Relaxed structures from a DFT study of the bcc Mo(110) / about 10 Å of melt-quenched W5Si3 / bcc Mo(110) junction

They can include metastable forms and reference structures, such as a clean host or a free molecule. Learned potentials proposed many of the starting structures, and made any amorphous part.

The stack (Mo120Si21W35), relaxed in r2SCAN under constraints:
176
Lattice="8.9117 0 0 -4.4559 9.4523 0 0 0 44" pbc="T T F"
Mo 2.228 0 6.5
Mo 6.684 0 6.5
Mo 0 1.575 6.5
Mo 4.456 1.575 6.5
Mo 2.228 3.151 6.5
Mo 6.684 3.151 6.5
Mo 0 4.726 6.5
Mo 4.456 4.726 6.5
Mo -2.228 6.302 6.5
Mo 2.228 6.302 6.5
Mo 0 7.877 6.5
Mo 4.456 7.877 6.5
Mo 0 0 8.728
Mo 4.456 0 8.728
Mo 2.228 1.575 8.728
Mo 6.684 1.575 8.728
Mo 0 3.151 8.728
Mo 4.456 3.151 8.728
Mo -2.228 4.726 8.728
Mo 2.228 4.726 8.728
Mo 0 6.302 8.728
Mo 4.456 6.302 8.728
Mo -2.228 7.877 8.728
Mo 2.228 7.877 8.728
Mo 4.456 4.726 10.947
Mo 4.453 7.881 10.948
Mo 2.225 0.002 10.968
Mo 0.003 1.578 10.961
Mo 4.458 1.569 10.962
Mo 6.68 3.145 10.959
Mo 2.23 3.15 10.958
Mo -0.004 4.727 10.954
Mo -2.219 6.303 10.967
Mo 2.216 6.302 10.966
Mo 0.004 7.881 10.956
Mo 2.231 9.45 10.97
Mo 4.44 6.314 13.148
Mo -0.003 0.011 13.19
Mo 2.245 1.573 13.182
Mo 6.693 1.578 13.196
Mo 4.456 3.135 13.181
Mo -0.003 3.166 13.196
Mo 2.214 4.729 13.162
Mo 6.68 4.727 13.164
Mo -0.004 6.31 13.215
Mo -2.218 7.886 13.174
Mo 2.217 7.894 13.212
Mo 0.006 9.447 13.207
Mo 4.422 4.676 15.306
Mo 2.265 0.01 15.449
Mo 0.043 1.543 15.395
Mo 2.222 3.125 15.413
Mo 6.696 3.193 15.422
Mo -0.015 4.725 15.401
Mo -2.259 6.309 15.364
Mo 2.214 6.292 15.406
Mo 4.469 7.921 15.364
Mo 6.666 0.011 15.486
Mo 4.506 1.561 15.469
Mo -0.018 7.914 15.493
Si 4.302 6.28 17.17
Si 4.547 3.23 17.408
Si -2.21 7.816 17.444
Si 0.281 2.952 17.459
W 2.152 4.668 17.59
W -0.049 6.305 17.61
W 0.07 0.019 17.681
W 2.458 1.54 17.709
W 6.949 1.833 17.651
W 6.524 4.933 17.676
W 2.219 7.806 17.676
Si 4.853 0.321 17.802
Si 3.142 3.392 19.533
W -0.627 4.161 19.489
W 4.379 5.77 19.52
Si -2.769 9.285 19.678
W 5.761 2.816 19.761
W -1.882 6.804 19.805
W 1.623 5.703 20.023
W 0.449 8.069 19.96
Si 3.021 8.117 19.987
W -0.533 1.161 20.121
W 3.757 1.017 20.348
Si 6.184 0.534 21.19
W 1.295 3.366 21.387
W 4.939 7.797 21.427
W 5.835 4.861 21.504
Si -1.275 3.024 21.675
Si 3.355 5.114 21.774
W -0.476 5.723 21.902
Si -1.291 8.223 21.896
Si 4.461 2.787 22.007
W 1.39 0.851 22.162
W 1.857 7.629 22.439
W 7.862 0.162 23.293
W 4.073 0.679 23.347
Si 2.47 2.654 23.572
W 1.632 5.098 23.575
W 4.187 6.612 23.607
Si -2.245 5.351 23.821
Si -2.85 8.346 23.828
Si 6.166 1.979 23.889
W -0.315 3.058 23.931
W -0.386 7.191 24.196
W 1.368 0.98 25.183
W 1.399 9.207 25.413
Si 7.874 1.419 25.726
W 4.202 2.074 25.682
Si -0.109 5.06 25.741
W 4.26 5.103 25.726
W 2.004 6.682 25.67
W 4.141 8.286 25.661
Si -1.107 9.003 25.74
W 2.019 3.629 25.81
W 6.502 3.652 25.766
Si -2.552 6.715 25.858
Mo -0.257 6.822 27.752
Mo -2.495 8.384 27.829
Mo 8.699 0.442 27.89
Mo 4.275 0.48 27.899
Mo 1.993 2.032 27.895
Mo 6.462 2.005 27.867
Mo -0.216 3.582 27.91
Mo 4.236 3.604 27.935
Mo 1.966 5.196 27.923
Mo 4.238 6.728 27.886
Mo 2.007 8.309 27.898
Mo -2.434 5.202 27.951
Mo 2.006 0.453 30.098
Mo 6.463 0.459 30.122
Mo -0.227 2.037 30.114
Mo 4.234 2.03 30.12
Mo 2.011 3.596 30.133
Mo 6.455 3.603 30.133
Mo -0.226 5.185 30.089
Mo 4.218 5.182 30.112
Mo -2.45 6.758 30.111
Mo 2 6.759 30.097
Mo -0.232 8.313 30.092
Mo 4.237 8.34 30.13
Mo 4.23 0.456 32.343
Mo 8.693 0.452 32.341
Mo 2.001 2.032 32.339
Mo 6.46 2.03 32.344
Mo -0.227 3.605 32.338
Mo 4.236 3.609 32.345
Mo -2.445 5.186 32.341
Mo 1.994 5.187 32.339
Mo -0.227 6.763 32.332
Mo 4.231 6.759 32.341
Mo -2.447 8.336 32.333
Mo 1.998 8.333 32.33
Mo 2.003 0.456 34.571
Mo 6.459 0.456 34.571
Mo -0.225 2.031 34.571
Mo 4.231 2.031 34.571
Mo 2.003 3.607 34.571
Mo 6.459 3.607 34.571
Mo -0.225 5.182 34.571
Mo 4.231 5.182 34.571
Mo -2.453 6.757 34.571
Mo 2.003 6.757 34.571
Mo -0.225 8.333 34.571
Mo 4.231 8.333 34.571
Mo 4.231 0.456 36.799
Mo 8.687 0.456 36.799
Mo 2.003 2.031 36.799
Mo 6.459 2.031 36.799
Mo -0.225 3.607 36.799
Mo 4.231 3.607 36.799
Mo 2.003 5.182 36.799
Mo 6.459 5.182 36.799
Mo -0.225 6.757 36.799
Mo 4.231 6.757 36.799
Mo -2.453 8.333 36.799
Mo 2.003 8.333 36.799

The stack (Mo120Si21W35), relaxed in r2SCAN under constraints:
176
Lattice="8.9117 0 0 -4.4559 9.4523 0 0 0 44" pbc="T T F"
Mo 2.228 0 6.5
Mo 6.684 0 6.5
Mo 0 1.575 6.5
Mo 4.456 1.575 6.5
Mo 2.228 3.151 6.5
Mo 6.684 3.151 6.5
Mo 0 4.726 6.5
Mo 4.456 4.726 6.5
Mo -2.228 6.302 6.5
Mo 2.228 6.302 6.5
Mo 0 7.877 6.5
Mo 4.456 7.877 6.5
Mo 0 0 8.728
Mo 4.456 0 8.728
Mo 2.228 1.575 8.728
Mo 6.684 1.575 8.728
Mo 0 3.151 8.728
Mo 4.456 3.151 8.728
Mo -2.228 4.726 8.728
Mo 2.228 4.726 8.728
Mo 0 6.302 8.728
Mo 4.456 6.302 8.728
Mo -2.228 7.877 8.728
Mo 2.228 7.877 8.728
Mo 0 4.723 10.949
Mo 4.457 4.725 10.95
Mo 2.228 6.297 10.949
Mo 2.216 0.004 10.977
Mo 6.689 0.002 10.966
Mo 0.005 1.576 10.973
Mo 4.452 1.572 10.966
Mo 2.226 3.142 10.958
Mo 6.685 3.154 10.952
Mo -2.227 6.314 10.952
Mo -0.002 7.883 10.958
Mo 4.459 7.882 10.966
Mo -2.222 4.737 13.149
Mo 2.234 4.704 13.148
Mo 4.431 0.004 13.208
Mo 2.22 1.571 13.247
Mo 6.684 1.577 13.177
Mo 0.01 3.134 13.187
Mo 4.435 3.136 13.166
Mo -0.004 6.314 13.157
Mo 4.465 6.311 13.162
Mo -2.23 7.88 13.218
Mo 2.226 7.88 13.165
Mo 0.003 0.01 13.254
Mo 6.668 3.207 15.296
Mo 4.468 4.661 15.344
Mo -0.001 4.772 15.338
Mo 2.235 6.234 15.291
Mo 6.689 0.007 15.355
Mo -2.199 6.287 15.415
Mo 0.012 7.873 15.419
Mo 2.176 0.012 15.531
Mo 4.461 1.569 15.465
Mo 2.247 3.174 15.486
Mo 4.457 7.83 15.45
Mo 0.008 1.632 15.577
Si 6.69 1.747 17.23
Si 2.247 7.739 17.192
Si 4.956 6.017 17.313
Si 0.685 3.734 17.504
W 0.142 6.354 17.632
W 0.065 9.389 17.606
W 2.258 1.681 17.749
W -2.246 7.773 17.689
W 4.555 3.152 17.757
W 4.218 9.321 17.755
W -1.769 4.411 17.858
W 2.765 5.062 17.968
W -0.375 2.199 19.116
Si 6.539 0.572 19.258
W 5.278 5.248 19.638
W 1.823 7.684 19.603
Si -2.799 9.42 19.582
Si 4.345 7.508 19.669
Si -0.761 7.925 19.721
W 4.064 1.186 19.911
W 0.908 4.655 19.945
W 6.124 2.76 20.204
Si -1.376 5.122 20.592
W 3.496 3.853 20.664
W 1.679 2.143 20.881
W 8.491 0.149 21.114
Si 2.604 6.082 21.237
Si 1.224 9.402 21.524
W -2.841 6.89 21.701
W -0.558 3.005 21.91
W 0.148 6.988 21.912
W -1.626 9.214 21.93
W 5.961 3.978 22.478
W 4.159 1.874 22.905
W 1.268 4.547 23.034
W 1.245 1.429 23.322
Si 3.63 4.277 23.318
Si -1.088 5.358 23.29
Si 2.197 7.198 23.316
W 7.191 1.016 23.359
W 4.397 8.282 23.439
Si 5.263 5.977 23.877
W 0.495 9.092 23.934
W -1.925 7.825 24.238
W -0.965 3.085 24.821
W 0.367 6.773 25.083
W 2.508 2.899 25.214
Si 3.109 0.519 25.314
W 3.03 5.905 25.287
Si 5.7 1.611 25.396
W 5.109 3.998 25.416
Si 2.599 8.704 25.465
W 0.452 0.686 25.571
Si -1.951 5.677 25.691
Si 0.82 4.485 25.777
Si 4.95 7.56 25.852
Mo 0.479 9.048 27.243
Mo 7.174 1.124 27.519
Mo -1.739 7.459 27.49
Mo 4.889 2.65 27.643
Mo 0.459 2.7 27.585
Mo 2.735 4.268 27.616
Mo 2.698 7.393 27.637
Mo 2.659 1.174 27.653
Mo -1.75 4.186 27.675
Mo 4.956 5.795 27.659
Mo 0.479 5.896 27.726
Mo -3.999 8.975 27.868
Mo 4.926 1.106 29.808
Mo 7.153 2.691 29.831
Mo -1.756 5.861 29.841
Mo 0.462 7.459 29.813
Mo -1.722 8.993 29.818
Mo 2.653 9.008 29.83
Mo 0.461 1.16 29.886
Mo 2.689 2.701 29.86
Mo 0.485 4.272 29.865
Mo 4.925 4.258 29.852
Mo 2.716 5.846 29.861
Mo 4.935 7.404 29.903
Mo 2.701 1.123 32.067
Mo 7.149 1.118 32.07
Mo 0.463 2.706 32.08
Mo 4.932 2.694 32.068
Mo -1.758 4.273 32.07
Mo 2.703 4.275 32.08
Mo 4.932 5.846 32.082
Mo 0.469 5.855 32.066
Mo -1.744 7.431 32.067
Mo 2.688 7.424 32.069
Mo -3.985 8.997 32.075
Mo 0.47 9.001 32.064
Mo 0.471 1.123 34.303
Mo 4.926 1.123 34.303
Mo 2.698 2.698 34.303
Mo 7.154 2.698 34.303
Mo 0.471 4.274 34.303
Mo 4.926 4.274 34.303
Mo -1.757 5.849 34.303
Mo 2.698 5.849 34.303
Mo 0.471 7.425 34.303
Mo 4.926 7.425 34.303
Mo -1.757 9 34.303
Mo 2.698 9 34.303
Mo 2.698 1.123 36.531
Mo 7.154 1.123 36.531
Mo 0.471 2.698 36.531
Mo 4.926 2.698 36.531
Mo -1.757 4.274 36.531
Mo 2.698 4.274 36.531
Mo 0.471 5.849 36.531
Mo 4.926 5.849 36.531
Mo -1.757 7.425 36.531
Mo 2.698 7.425 36.531
Mo -3.985 9 36.531
Mo 0.471 9 36.531

The stack (Mo120Si21W35), relaxed in r2SCAN under constraints:
176
Lattice="8.9117 0 0 -4.4559 9.4523 0 0 0 44" pbc="T T F"
Mo 2.228 0 6.5
Mo 6.684 0 6.5
Mo 0 1.575 6.5
Mo 4.456 1.575 6.5
Mo 2.228 3.151 6.5
Mo 6.684 3.151 6.5
Mo 0 4.726 6.5
Mo 4.456 4.726 6.5
Mo -2.228 6.302 6.5
Mo 2.228 6.302 6.5
Mo 0 7.877 6.5
Mo 4.456 7.877 6.5
Mo 0 0 8.728
Mo 4.456 0 8.728
Mo 2.228 1.575 8.728
Mo 6.684 1.575 8.728
Mo 0 3.151 8.728
Mo 4.456 3.151 8.728
Mo -2.228 4.726 8.728
Mo 2.228 4.726 8.728
Mo 0 6.302 8.728
Mo 4.456 6.302 8.728
Mo -2.228 7.877 8.728
Mo 2.228 7.877 8.728
Mo 2.219 0 10.944
Mo 2.228 9.45 10.949
Mo -0.006 1.573 10.971
Mo 4.451 1.581 10.96
Mo 6.684 3.145 10.957
Mo 2.223 3.154 10.96
Mo 0.005 4.72 10.962
Mo 4.454 4.733 10.962
Mo -2.223 6.295 10.953
Mo 2.234 6.302 10.958
Mo 0.006 7.875 10.962
Mo 4.455 7.88 10.968
Mo 4.444 0.008 13.132
Mo -2.247 7.877 13.149
Mo 2.199 1.575 13.172
Mo 6.678 1.604 13.198
Mo -0.016 3.142 13.199
Mo 4.446 3.153 13.173
Mo 2.236 4.747 13.211
Mo 6.689 4.712 13.185
Mo 0.036 6.298 13.175
Mo 4.462 6.295 13.196
Mo 2.273 7.867 13.206
Mo 4.44 9.447 13.208
Mo 6.628 0.08 15.333
Mo 2.163 3.183 15.345
Mo -2.169 6.262 15.306
Mo 0.014 7.958 15.28
Mo 2.205 0.004 15.368
Mo 4.394 1.579 15.401
Mo 0.032 4.715 15.447
Mo 4.48 4.724 15.412
Mo -0.037 1.463 15.548
Mo 6.691 3.17 15.453
Mo 4.508 7.831 15.548
Mo 2.319 6.326 15.553
Si -2.045 7.711 17.246
Si 2.198 1.662 17.307
Si 0.332 9.384 17.439
Si 6.598 1.638 17.53
W 4.279 3.16 17.527
Si -1.687 5.043 17.472
W 0.253 6.717 17.504
Si 1.941 4.308 17.56
W 2.787 8.54 17.649
W -0.104 2.846 17.835
W 4.856 6.144 17.829
W -3.676 9.245 18.193
Si 2.425 6.356 18.616
W 6.511 3.676 19.343
Si -1.478 9.435 19.315
W 0.315 5.038 19.527
W 4.758 1.609 19.592
W 3.504 4.422 19.739
W -1.796 7.006 19.703
W 7.821 0.994 19.795
W 1.047 8.325 19.839
W 1.804 2.203 19.854
W 4.021 7.462 20.188
Si 5.611 5.43 20.779
Si 1.986 6.366 21.034
W -3.394 9.28 21.096
Si -1.172 3.606 21.444
Si 3.725 2.696 21.73
W -0.825 9.289 21.712
W 6.236 1.44 21.844
W 1.396 4.04 21.823
W -0.265 6.624 21.958
W 3.787 5.486 22.428
W 0.166 1.713 22.578
W -2.817 7.003 22.801
Si 1.266 8.578 22.827
W 5.687 3.92 23.198
W 3.779 8.453 23.294
Si 1.918 0.091 23.615
W -0.39 4.544 23.693
Si 1.723 6.331 23.663
W 4.349 1.298 23.834
W 2.696 3.535 23.996
W 7.168 2.161 24.39
W 4.09 5.844 25.076
W 0.204 0.713 25.443
W -3.026 7.728 25.403
W -0.167 6.574 25.477
Si -0.827 8.965 25.513
W -2.205 5.038 25.615
Si 3.108 8.179 25.733
Si 2.594 1.728 25.824
W 4.772 3.24 25.762
Si 1.783 4.984 25.812
Si 5.664 0.771 25.881
Si -0.066 3.321 25.904
Mo 2.415 6.561 27.703
Mo 2.403 0.199 27.773
Mo 6.871 3.37 27.824
Mo 0.136 5.02 27.806
Mo 4.607 5.005 27.802
Mo 4.696 8.148 27.804
Mo 0.211 8.169 27.764
Mo 6.929 0.232 27.868
Mo 0.184 1.85 27.93
Mo 2.399 3.411 27.856
Mo -2.069 6.564 27.881
Mo 4.617 1.829 27.973
Mo -2.053 4.965 30.038
Mo 2.401 4.99 30.02
Mo 0.196 6.561 30.033
Mo 2.415 8.128 30.027
Mo 0.208 0.24 30.079
Mo 4.633 0.232 30.074
Mo 2.397 1.838 30.079
Mo 6.866 1.828 30.081
Mo 0.174 3.412 30.09
Mo 4.64 3.413 30.06
Mo 4.62 6.548 30.052
Mo -2.033 8.115 30.054
Mo 2.407 0.248 32.29
Mo 6.874 0.251 32.28
Mo 0.182 1.83 32.292
Mo 4.632 1.828 32.286
Mo 2.416 3.406 32.284
Mo 6.859 3.405 32.29
Mo 0.181 4.984 32.271
Mo 4.635 4.986 32.279
Mo -2.044 6.556 32.28
Mo 2.406 6.553 32.286
Mo 0.192 8.13 32.277
Mo 4.636 8.127 32.277
Mo 0.182 0.252 34.515
Mo 4.638 0.252 34.515
Mo 2.41 1.828 34.515
Mo 6.866 1.828 34.515
Mo 0.182 3.403 34.515
Mo 4.638 3.403 34.515
Mo -2.046 4.978 34.515
Mo 2.41 4.978 34.515
Mo 0.182 6.554 34.515
Mo 4.638 6.554 34.515
Mo -2.046 8.129 34.515
Mo 2.41 8.129 34.515
Mo 2.41 0.252 36.742
Mo 6.866 0.252 36.742
Mo 0.182 1.828 36.742
Mo 4.638 1.828 36.742
Mo 2.41 3.403 36.742
Mo 6.866 3.403 36.742
Mo 0.182 4.978 36.742
Mo 4.638 4.978 36.742
Mo -2.046 6.554 36.742
Mo 2.41 6.554 36.742
Mo 0.182 8.129 36.742
Mo 4.638 8.129 36.742

One of the parted halves (Mo60Si5W7), relaxed in r2SCAN with the first 24 atoms held:
72
Lattice="8.9117 0 0 -4.4559 9.4523 0 0 0 44" pbc="T T F"
Mo 2.228 0 6.5
Mo 6.684 0 6.5
Mo 0 1.575 6.5
Mo 4.456 1.575 6.5
Mo 2.228 3.151 6.5
Mo 6.684 3.151 6.5
Mo 0 4.726 6.5
Mo 4.456 4.726 6.5
Mo -2.228 6.302 6.5
Mo 2.228 6.302 6.5
Mo 0 7.877 6.5
Mo 4.456 7.877 6.5
Mo 0 0 8.728
Mo 4.456 0 8.728
Mo 2.228 1.575 8.728
Mo 6.684 1.575 8.728
Mo 0 3.151 8.728
Mo 4.456 3.151 8.728
Mo -2.228 4.726 8.728
Mo 2.228 4.726 8.728
Mo 0 6.302 8.728
Mo 4.456 6.302 8.728
Mo -2.228 7.877 8.728
Mo 2.228 7.877 8.728
Mo 0.002 7.874 10.939
Mo 4.454 7.879 10.939
Mo 2.222 0.003 10.965
Mo 6.69 0.001 10.963
Mo 0.005 1.58 10.954
Mo 4.45 1.572 10.956
Mo 6.676 3.148 10.964
Mo 2.236 3.153 10.964
Mo -0.005 4.722 10.953
Mo 4.463 4.729 10.956
Mo -2.222 6.3 10.966
Mo 2.221 6.301 10.963
Mo 8.902 0.012 13.193
Mo 2.221 1.572 13.184
Mo 6.693 1.581 13.176
Mo -0.001 3.151 13.209
Mo 4.456 3.151 13.21
Mo -2.22 4.731 13.189
Mo 2.219 4.72 13.176
Mo 0.009 6.291 13.198
Mo 4.442 6.309 13.166
Mo -2.229 7.875 13.156
Mo 2.227 7.877 13.184
Mo 0.012 9.445 13.164
Mo 2.298 0.001 15.412
Mo 0.006 1.562 15.438
Mo 4.475 1.563 15.38
Mo -0.001 4.741 15.44
Mo 4.437 4.735 15.379
Mo -2.305 6.301 15.425
Mo -0.034 7.831 15.394
Mo 4.483 7.922 15.387
Mo 6.632 0.006 15.463
Mo 2.219 3.146 15.488
Mo 6.695 3.153 15.484
Mo 2.279 6.295 15.461
W 2.35 1.513 17.51
W 6.679 1.566 17.53
Si 4.46 3.145 17.467
W 2.263 4.743 17.533
W 6.581 4.765 17.51
W -0.047 6.331 17.513
Si 4.433 6.43 17.531
W 2.237 7.869 17.542
Si 0.062 9.334 17.538
W -4.409 9.417 17.512
Si 0.019 3.152 17.598
Si -2.203 7.904 17.629

One of the parted halves (Mo60Si16W28), relaxed in r2SCAN with the first 24 atoms held:
104
Lattice="8.9117 0 0 -4.4559 9.4523 0 0 0 44" pbc="T T F"
Mo 2.003 0.456 34.571
Mo 6.459 0.456 34.571
Mo -0.225 2.031 34.571
Mo 4.231 2.031 34.571
Mo 2.003 3.607 34.571
Mo 6.459 3.607 34.571
Mo -0.225 5.182 34.571
Mo 4.231 5.182 34.571
Mo -2.453 6.757 34.571
Mo 2.003 6.757 34.571
Mo -0.225 8.333 34.571
Mo 4.231 8.333 34.571
Mo 4.231 0.456 36.799
Mo 8.687 0.456 36.799
Mo 2.003 2.031 36.799
Mo 6.459 2.031 36.799
Mo -0.225 3.607 36.799
Mo 4.231 3.607 36.799
Mo 2.003 5.182 36.799
Mo 6.459 5.182 36.799
Mo -0.225 6.757 36.799
Mo 4.231 6.757 36.799
Mo -2.453 8.333 36.799
Mo 2.003 8.333 36.799
Si 3.001 6.527 19.083
W 1.668 4.418 19.196
Si 3.305 2.486 19.425
W 4.903 4.768 19.427
Si -2.785 9.229 19.624
W -0.994 4.26 19.785
W 5.872 2.401 20.004
W -2.029 6.797 20.107
W -0.287 1.386 20.173
W 0.672 6.75 20.437
W 4.056 0.162 20.531
Si 2.14 9.338 20.626
W 4.253 7.82 20.79
Si 3.125 5.382 21.267
W 1.136 3.579 21.445
W 5.571 4.503 21.768
W 1.521 0.96 21.921
Si 4.338 2.243 21.992
Si 7.567 2.776 21.953
Si -1.193 7.876 22.107
W -0.781 5.415 22.251
W 1.413 7.952 22.721
W 7.928 0.307 23.072
W 3.896 6.732 23.277
Si 2.473 2.726 23.541
W 1.727 5.213 23.548
Si -3.23 8.479 23.547
W 3.637 0.39 23.559
Si 6.019 1.838 23.801
Si -2.745 5.825 23.85
W -0.136 3.034 24.139
W -0.494 7.007 24.454
W 1.31 1.023 25.203
W 1.318 9.204 25.349
W 4.274 5.191 25.603
W 4.113 8.341 25.606
Si 7.766 1.352 25.68
W 4.177 2.052 25.699
W 6.451 3.63 25.652
W 2.019 6.699 25.676
W 2.077 3.668 25.803
Si -0.08 5.007 25.865
Si -1.167 8.937 25.901
Si -2.576 6.798 26.021
Mo 6.457 2.014 27.828
Mo -0.259 6.817 27.758
Mo 8.689 0.443 27.896
Mo 4.29 0.486 27.928
Mo 2.001 2.022 27.892
Mo -0.216 3.523 27.881
Mo 4.244 3.616 27.909
Mo -2.43 5.154 27.93
Mo 1.992 5.184 27.916
Mo 4.245 6.739 27.857
Mo 2.013 8.311 27.907
Mo -2.522 8.406 27.947
Mo 2.01 0.462 30.122
Mo 6.463 0.458 30.122
Mo -0.229 2.031 30.107
Mo 4.243 2.041 30.124
Mo 2.009 3.601 30.123
Mo 6.464 3.601 30.125
Mo -0.221 5.178 30.079
Mo 4.225 5.183 30.097
Mo -2.451 6.75 30.119
Mo 2.003 6.764 30.092
Mo -0.229 8.313 30.117
Mo 4.225 8.338 30.142
Mo 4.232 0.455 32.347
Mo 8.691 0.454 32.344
Mo 2 2.033 32.339
Mo 6.461 2.029 32.341
Mo -0.227 3.606 32.336
Mo 4.235 3.609 32.341
Mo 1.996 5.184 32.337
Mo 6.467 5.182 32.339
Mo -0.225 6.762 32.332
Mo 4.23 6.754 32.34
Mo -2.451 8.332 32.341
Mo 1.999 8.33 32.334

One of the parted halves (Mo60Si21W35), relaxed in r2SCAN with the first 24 atoms held:
116
Lattice="8.9117 0 0 -4.4559 9.4523 0 0 0 44" pbc="T T F"
Mo 2.228 0 6.5
Mo 6.684 0 6.5
Mo 0 1.575 6.5
Mo 4.456 1.575 6.5
Mo 2.228 3.151 6.5
Mo 6.684 3.151 6.5
Mo 0 4.726 6.5
Mo 4.456 4.726 6.5
Mo -2.228 6.302 6.5
Mo 2.228 6.302 6.5
Mo 0 7.877 6.5
Mo 4.456 7.877 6.5
Mo 0 0 8.728
Mo 4.456 0 8.728
Mo 2.228 1.575 8.728
Mo 6.684 1.575 8.728
Mo 0 3.151 8.728
Mo 4.456 3.151 8.728
Mo -2.228 4.726 8.728
Mo 2.228 4.726 8.728
Mo 0 6.302 8.728
Mo 4.456 6.302 8.728
Mo -2.228 7.877 8.728
Mo 2.228 7.877 8.728
Mo 0.001 4.725 10.949
Mo 4.455 4.725 10.95
Mo -2.229 6.313 10.948
Mo 2.227 6.298 10.947
Mo 2.219 0.006 10.978
Mo 6.689 0.003 10.969
Mo 0.005 1.575 10.972
Mo 4.454 1.572 10.97
Mo 2.224 3.141 10.958
Mo 6.686 3.152 10.951
Mo -0.003 7.886 10.957
Mo 4.46 7.884 10.969
Mo -2.225 4.735 13.141
Mo 2.236 4.709 13.149
Mo -0.008 6.319 13.149
Mo 4.432 0.009 13.211
Mo 6.691 1.571 13.19
Mo 0.008 3.128 13.186
Mo 4.438 3.136 13.164
Mo 4.463 6.311 13.158
Mo -2.228 7.885 13.216
Mo 2.224 7.88 13.166
Mo 0.005 0.009 13.253
Mo 2.214 1.572 13.256
Mo 6.666 3.196 15.294
Mo 4.474 4.667 15.341
Mo -0.004 4.781 15.298
Mo 2.235 6.243 15.303
Mo -2.212 6.286 15.405
Mo 4.454 7.834 15.433
Mo 0.009 7.871 15.416
Mo 2.228 9.448 15.371
Mo 2.179 0.03 15.543
Mo 4.449 1.565 15.475
Mo 2.267 3.178 15.481
Mo 0.03 1.642 15.648
Si 6.661 1.735 17.247
Si 2.212 7.739 17.235
Si 4.903 6.037 17.319
Si 0.613 3.706 17.415
W 0.116 6.346 17.627
W 0.046 9.376 17.621
W 4.558 3.169 17.723
W -2.258 7.767 17.656
W 4.245 9.261 17.735
W -1.823 4.447 17.778
W 2.301 1.81 17.905
W 2.706 5.033 17.943
W -0.357 2.117 19.034
Si 6.593 0.494 19.262
Si -2.831 9.341 19.607
W 5.186 5.28 19.652
Si 4.257 7.515 19.723
W 1.629 7.68 19.679
Si -0.938 7.824 19.75
W 0.86 4.53 19.832
W 4.145 0.952 20.022
W 6.151 2.727 19.998
Si -1.401 5.065 20.464
W 3.502 3.631 20.552
W 1.658 2.009 20.874
Si 2.692 5.911 20.935
W 8.441 0.111 21.16
Si 1.41 9.443 21.728
W -0.641 2.886 21.8
W -2.827 6.682 21.805
W 0.197 6.928 21.81
W -1.8 9.04 22.117
W 5.961 3.885 22.368
W 1.319 4.466 22.687
W 4.091 1.661 22.754
Si 3.653 4.117 23.176
Si -1.09 5.273 23.161
Si 2.309 6.933 23.189
W 1.048 1.409 23.33
W 4.443 8.19 23.423
W 6.961 1.181 23.921
Si 5.27 5.81 24.01
W 0.407 8.678 23.964
W -1.913 7.474 24.522
W -0.492 3.287 24.633
Si 2.75 0.392 24.891
W 5.513 3.479 24.898
W 0.49 6.149 24.896
W 2.646 2.842 25.048
W 3.068 5.569 25.207
Si 2.517 8.22 25.345
W 0.125 0.403 25.422
Si 4.799 1.28 25.453
Si -1.838 5.271 25.719
Si 4.749 7.312 25.999
Si 1.209 4.269 26.407

One of the parted halves (Mo60), relaxed in r2SCAN with the first 24 atoms held:
60
Lattice="8.9117 0 0 -4.4559 9.4523 0 0 0 44" pbc="T T F"
Mo 0.471 1.123 34.303
Mo 4.926 1.123 34.303
Mo 2.698 2.698 34.303
Mo 7.154 2.698 34.303
Mo 0.471 4.274 34.303
Mo 4.926 4.274 34.303
Mo -1.757 5.849 34.303
Mo 2.698 5.849 34.303
Mo 0.471 7.425 34.303
Mo 4.926 7.425 34.303
Mo -1.757 9 34.303
Mo 2.698 9 34.303
Mo 2.698 1.123 36.531
Mo 7.154 1.123 36.531
Mo 0.471 2.698 36.531
Mo 4.926 2.698 36.531
Mo -1.757 4.274 36.531
Mo 2.698 4.274 36.531
Mo 0.471 5.849 36.531
Mo 4.926 5.849 36.531
Mo -1.757 7.425 36.531
Mo 2.698 7.425 36.531
Mo -3.985 9 36.531
Mo 0.471 9 36.531
Mo 2.698 1.123 27.708
Mo 7.154 1.124 27.708
Mo 0.47 2.699 27.707
Mo 4.927 2.699 27.707
Mo -1.757 4.275 27.707
Mo 2.699 4.274 27.707
Mo 0.471 5.849 27.707
Mo 4.927 5.85 27.707
Mo -1.757 7.425 27.708
Mo 2.699 7.425 27.707
Mo -3.985 9.001 27.706
Mo 0.471 9 27.707
Mo 0.47 1.123 29.832
Mo 4.926 1.123 29.832
Mo 2.699 2.699 29.832
Mo 7.154 2.699 29.832
Mo 0.471 4.274 29.832
Mo 4.926 4.274 29.832
Mo -1.757 5.85 29.832
Mo 2.699 5.85 29.832
Mo 0.471 7.425 29.832
Mo 4.927 7.425 29.832
Mo -1.758 9 29.832
Mo 2.699 9 29.832
Mo 2.698 1.123 32.073
Mo 7.154 1.123 32.073
Mo 0.471 2.698 32.073
Mo 4.926 2.698 32.073
Mo -1.757 4.274 32.073
Mo 2.698 4.274 32.073
Mo 0.471 5.849 32.073
Mo 4.927 5.849 32.073
Mo -1.757 7.425 32.073
Mo 2.698 7.425 32.073
Mo -3.985 9 32.073
Mo 0.471 9 32.073
